Relaxed structures: Fm-3m CaF2(111) on P63mc ZnO(0001)B

3 cells of CaF2(111) on 4 of ZnO(0001)B, with [11-2] along [11-20]; the film is strained by −2.7% and −2.7% in the plane and +3.0% along its normal. The learned potential PET-MAD placed the film on the substrate, for up to three pairs of terminations. DFT then relaxed up to 6 Å on each side of the interface, with the rest of the substrate held and the rest of the film rigid, and the same atoms of each slab alone.

The interface (18 Ca, 36 F, 36 O and 36 Zn atoms), relaxed in r2SCAN+rVV10:
126
Lattice="6.4641 0 0 3.232 5.5981 0 0 0 56" pbc="T T F"
O 6.467 0.006 7.029
Zn 1.461 0.849 8.056
Zn 5.008 0.848 8.054
Zn 3.236 3.92 8.052
O 3.234 1.876 8.488
Zn 6.466 3.741 8.691
O 6.464 1.903 8.948
O 4.874 4.66 8.953
O 8.056 4.659 8.95
Zn 3.234 1.869 10.567
Zn 6.466 1.839 10.897
Zn 4.822 4.685 10.902
Zn 8.108 4.684 10.899
O 1.668 0.968 11.433
O 4.8 0.967 11.432
O 3.234 3.676 11.432
O 6.465 3.735 11.469
Zn 1.616 0.933 13.412
Zn 4.848 0.933 13.412
Zn 3.232 3.732 13.412
Zn 6.464 3.732 13.412
O 3.232 1.866 14.038
O 6.464 1.866 14.038
O 4.848 4.665 14.038
O 8.08 4.665 14.038
Zn 3.232 1.866 16.013
Zn 6.464 1.866 16.013
Zn 4.848 4.665 16.013
Zn 8.08 4.665 16.013
O 1.616 0.933 16.639
O 4.848 0.933 16.639
O 3.232 3.732 16.639
O 6.464 3.732 16.639
Zn 1.616 0.933 18.614
Zn 4.848 0.933 18.614
Zn 3.232 3.732 18.614
Zn 6.464 3.732 18.614
O 3.232 1.866 19.239
O 6.464 1.866 19.239
O 4.848 4.665 19.239
O 8.08 4.665 19.239
Zn 3.232 1.866 21.215
Zn 6.464 1.866 21.215
Zn 4.848 4.665 21.215
Zn 8.08 4.665 21.215
O 1.616 0.933 21.84
O 4.848 0.933 21.84
O 3.232 3.732 21.84
O 6.464 3.732 21.84
Zn 1.616 0.933 23.816
Zn 4.848 0.933 23.816
Zn 3.232 3.732 23.816
Zn 6.464 3.732 23.816
O 3.232 1.866 24.441
O 6.464 1.866 24.441
O 4.848 4.665 24.441
O 8.08 4.665 24.441
Zn 3.237 1.822 26.407
Zn 6.498 1.887 26.407
Zn 4.811 4.678 26.407
Zn 8.081 4.662 26.403
O 1.617 0.929 27.037
O 4.886 0.922 27.046
O 3.206 3.701 27.046
O 6.454 3.766 27.046
Zn 4.983 1.094 28.984
Zn 3.309 3.527 28.983
Zn 6.256 3.759 28.984
Zn 1.617 0.925 29.057
O 3.296 1.725 29.62
O 6.551 1.982 29.62
O 4.7 4.67 29.62
F 8.08 4.66 29.827
F 1.618 0.921 31.588
F 4.85 2.787 31.588
Ca 3.697 1.05 31.996
Ca 6.93 2.657 31.997
Ca 3.923 4.654 31.999
F 5.784 0.672 32.76
F 2.551 3.036 32.76
F 6.215 4.653 32.76
F 3.725 1.001 34.358
F 6.958 2.704 34.358
F 3.867 4.652 34.358
Ca 5.914 0.897 35.175
Ca 2.682 2.809 35.176
Ca 5.954 4.651 35.175
F 1.618 0.919 36.017
F 4.85 2.785 36.017
F 8.082 4.652 35.985
F 5.928 0.919 37.563
F 2.696 2.785 37.563
F 5.928 4.651 37.563
Ca 1.618 0.919 38.392
Ca 4.85 2.785 38.392
Ca 8.082 4.651 38.392
F 3.772 0.917 39.221
F 7.004 2.783 39.221
F 3.772 4.649 39.221
F 1.618 0.919 40.789
F 4.85 2.785 40.789
F 8.082 4.651 40.789
Ca 3.773 0.919 41.619
Ca 7.005 2.785 41.619
Ca 3.773 4.651 41.619
F 5.927 0.917 42.448
F 2.695 2.783 42.448
F 5.927 4.649 42.448
F 3.774 0.916 44.015
F 7.006 2.782 44.015
F 3.774 4.648 44.015
Ca 5.926 0.917 44.852
Ca 2.694 2.783 44.852
Ca 5.926 4.649 44.852
F 1.619 0.916 45.679
F 4.851 2.782 45.679
F 8.083 4.648 45.679
F 5.931 0.914 47.224
F 2.698 2.78 47.224
F 5.931 4.646 47.224
Ca 1.62 0.913 48.062
Ca 4.852 2.779 48.062
Ca 8.084 4.645 48.062
F 3.775 0.914 48.924
F 7.007 2.78 48.924
F 3.775 4.646 48.924

The strained slab of Fm-3m CaF2(111) alone (18 Ca and 36 F atoms), relaxed in r2SCAN+rVV10:
54
Lattice="6.4641 0 0 3.232 5.5981 0 0 0 32" pbc="T T F"
F 1.621 0.913 7.104
F 4.853 2.779 7.104
F 8.085 4.645 7.105
Ca 3.775 0.913 7.956
Ca 7.007 2.779 7.956
Ca 3.776 4.645 7.957
F 5.93 0.913 8.79
F 2.698 2.779 8.789
F 5.93 4.645 8.789
F 3.775 0.913 10.332
F 7.007 2.779 10.332
F 3.775 4.645 10.332
Ca 5.93 0.913 11.165
Ca 2.698 2.779 11.165
Ca 5.93 4.645 11.165
F 1.62 0.913 11.992
F 4.853 2.779 11.992
F 8.084 4.645 11.992
F 5.929 0.913 13.555
F 2.697 2.779 13.555
F 5.929 4.645 13.555
Ca 1.62 0.913 14.384
Ca 4.852 2.779 14.384
Ca 8.084 4.645 14.384
F 3.774 0.911 15.213
F 7.006 2.777 15.213
F 3.774 4.643 15.213
F 1.62 0.913 16.782
F 4.852 2.779 16.782
F 8.084 4.645 16.782
Ca 3.774 0.913 17.611
Ca 7.006 2.779 17.611
Ca 3.774 4.645 17.611
F 5.928 0.911 18.44
F 2.696 2.777 18.44
F 5.928 4.643 18.44
F 3.775 0.91 20.007
F 7.007 2.776 20.007
F 3.775 4.643 20.007
Ca 5.927 0.911 20.844
Ca 2.695 2.777 20.844
Ca 5.927 4.643 20.844
F 1.62 0.91 21.671
F 4.852 2.776 21.671
F 8.084 4.642 21.671
F 5.932 0.908 23.216
F 2.7 2.774 23.216
F 5.932 4.64 23.216
Ca 1.621 0.907 24.053
Ca 4.853 2.773 24.053
Ca 8.085 4.639 24.053
F 3.776 0.908 24.916
F 7.009 2.774 24.916
F 3.776 4.64 24.916

The interface (18 Ca, 36 F, 36 O and 36 Zn atoms), relaxed in r2SCAN+rVV10:
126
Lattice="6.4641 0 0 3.232 5.5981 0 0 0 56" pbc="T T F"
Zn 3.262 1.895 7.06
Zn 6.437 1.898 7.066
Zn 4.85 4.635 7.065
O 1.617 0.942 7.32
O 4.85 0.963 7.333
O 3.241 3.739 7.332
O 6.46 3.741 7.336
Zn 4.848 0.887 9.267
Zn 3.189 3.76 9.271
Zn 6.507 3.761 9.274
Zn 1.617 0.937 9.404
O 3.239 1.874 9.947
O 6.459 1.873 9.947
O 4.848 4.663 9.947
O 8.081 4.67 9.985
Zn 3.232 1.866 11.922
Zn 6.464 1.866 11.922
Zn 4.848 4.665 11.922
Zn 8.08 4.665 11.922
O 1.616 0.933 12.547
O 4.848 0.933 12.547
O 3.232 3.732 12.547
O 6.464 3.732 12.547
Zn 1.616 0.933 14.523
Zn 4.848 0.933 14.523
Zn 3.232 3.732 14.523
Zn 6.464 3.732 14.523
O 3.232 1.866 15.148
O 6.464 1.866 15.148
O 4.848 4.665 15.148
O 8.08 4.665 15.148
Zn 3.232 1.866 17.124
Zn 6.464 1.866 17.124
Zn 4.848 4.665 17.124
Zn 8.08 4.665 17.124
O 1.616 0.933 17.749
O 4.848 0.933 17.749
O 3.232 3.732 17.749
O 6.464 3.732 17.749
Zn 1.616 0.933 19.724
Zn 4.848 0.933 19.724
Zn 3.232 3.732 19.724
Zn 6.464 3.732 19.724
O 3.232 1.866 20.35
O 6.464 1.866 20.35
O 4.848 4.665 20.35
O 8.08 4.665 20.35
Zn 3.232 1.866 22.325
Zn 6.464 1.866 22.325
Zn 4.848 4.665 22.325
Zn 8.08 4.665 22.325
O 1.616 0.933 22.951
O 4.848 0.933 22.951
O 3.232 3.732 22.951
O 6.464 3.732 22.951
Zn 1.61 0.939 24.883
Zn 4.841 0.897 24.928
Zn 3.187 3.764 24.928
Zn 6.498 3.756 24.927
O 3.228 1.877 25.489
O 6.455 1.872 25.496
O 4.845 4.666 25.488
O 8.072 4.674 25.728
Zn 3.107 1.828 27.422
Zn 6.558 1.807 27.432
Zn 4.848 4.797 27.42
Zn 8.064 4.682 27.797
O 1.61 0.939 28.139
O 4.826 1.05 28.214
O 3.305 3.708 28.205
O 6.372 3.684 28.219
Zn 4.829 2.816 29.068
F 4.757 2.916 31.03
F 7.978 4.797 31.116
F 1.514 1.071 31.184
Ca 3.636 1.003 31.912
Ca 6.972 2.934 31.91
Ca 3.637 4.852 31.89
F 5.788 1.112 32.737
F 2.66 2.942 32.735
F 5.796 4.737 32.734
F 3.651 1.044 34.281
F 6.928 2.932 34.282
F 3.657 4.824 34.28
Ca 5.819 1.073 35.111
Ca 2.598 2.936 35.112
Ca 5.817 4.794 35.113
F 1.512 1.069 35.944
F 4.745 2.933 35.933
F 7.976 4.801 35.943
F 5.819 1.071 37.499
F 2.588 2.937 37.499
F 5.819 4.803 37.499
Ca 1.51 1.071 38.328
Ca 4.742 2.937 38.328
Ca 7.974 4.803 38.328
F 3.664 1.069 39.157
F 6.896 2.935 39.157
F 3.664 4.801 39.157
F 1.51 1.071 40.725
F 4.742 2.937 40.725
F 7.974 4.803 40.725
Ca 3.665 1.071 41.555
Ca 6.897 2.937 41.555
Ca 3.665 4.803 41.555
F 5.819 1.069 42.384
F 2.587 2.935 42.384
F 5.819 4.801 42.384
F 3.665 1.068 43.951
F 6.897 2.934 43.951
F 3.665 4.801 43.951
Ca 5.818 1.069 44.788
Ca 2.586 2.935 44.788
Ca 5.818 4.801 44.788
F 1.511 1.068 45.615
F 4.743 2.934 45.615
F 7.975 4.8 45.615
F 5.822 1.066 47.16
F 2.59 2.932 47.16
F 5.822 4.798 47.16
Ca 1.512 1.065 47.998
Ca 4.744 2.931 47.998
Ca 7.976 4.797 47.998
F 3.667 1.066 48.86
F 6.899 2.932 48.86
F 3.667 4.798 48.86
